Relaxed structures from a DFT study of the reaction MoO2Br2* → MoO2Br* + Br* on Mo(110) precovered with 5.3 H per nm²

They can include metastable forms and reference structures, such as a clean host or a free molecule. Learned potentials proposed many of the starting structures, and made any amorphous part.

A slab (H6Mo64), relaxed in rev-vdW-DF2 with the first 32 atoms held:
70
Lattice="10.9074 0 0 -3.6358 10.2836 0 0 0 22.5" pbc="T T F"
Mo 0 0 6
Mo 2.727 0 6
Mo 5.454 0 6
Mo 8.181 0 6
Mo -0.909 2.571 6
Mo 1.818 2.571 6
Mo 4.545 2.571 6
Mo 7.272 2.571 6
Mo -1.818 5.142 6
Mo 0.909 5.142 6
Mo 3.636 5.142 6
Mo 6.363 5.142 6
Mo -2.727 7.713 6
Mo 0 7.713 6
Mo 2.727 7.713 6
Mo 5.454 7.713 6
Mo 0.909 1.285 8.226
Mo 3.636 1.285 8.226
Mo 6.363 1.285 8.226
Mo 9.089 1.285 8.226
Mo 0 3.856 8.226
Mo 2.727 3.856 8.226
Mo 5.454 3.856 8.226
Mo 8.181 3.856 8.226
Mo -0.909 6.427 8.226
Mo 1.818 6.427 8.226
Mo 4.545 6.427 8.226
Mo 7.272 6.427 8.226
Mo -1.818 8.998 8.226
Mo 0.909 8.998 8.226
Mo 3.636 8.998 8.226
Mo 6.363 8.998 8.226
Mo 0.008 0.003 10.462
Mo 8.178 0.003 10.457
Mo -0.908 2.572 10.465
Mo 1.82 2.567 10.462
Mo 4.55 2.569 10.461
Mo 7.265 2.574 10.465
Mo -1.818 5.148 10.467
Mo 0.904 5.145 10.454
Mo 3.63 5.141 10.463
Mo 6.361 5.144 10.457
Mo -2.727 7.711 10.459
Mo -0.001 7.712 10.464
Mo 2.723 7.714 10.457
Mo 5.453 7.712 10.456
Mo -0.904 10.281 10.453
Mo 1.814 10.282 10.461
Mo 0.905 1.279 12.622
Mo 3.659 1.26 12.645
Mo 6.372 1.28 12.624
Mo 9.108 1.269 12.641
Mo 0.025 3.846 12.634
Mo 2.691 3.883 12.606
Mo 5.442 3.878 12.62
Mo 8.112 3.878 12.642
Mo -0.907 6.422 12.635
Mo 1.825 6.416 12.607
Mo 4.521 6.449 12.616
Mo 7.216 6.462 12.62
Mo -1.819 9 12.638
Mo 0.952 8.973 12.594
Mo 3.656 8.996 12.61
Mo 6.328 9.023 12.601
H 2.192 0.372 13.749
H -0.361 2.183 13.738
H 7.803 2.177 13.732
H 4.005 2.954 13.699
H -1.284 4.761 13.712
H -2.197 7.343 13.727
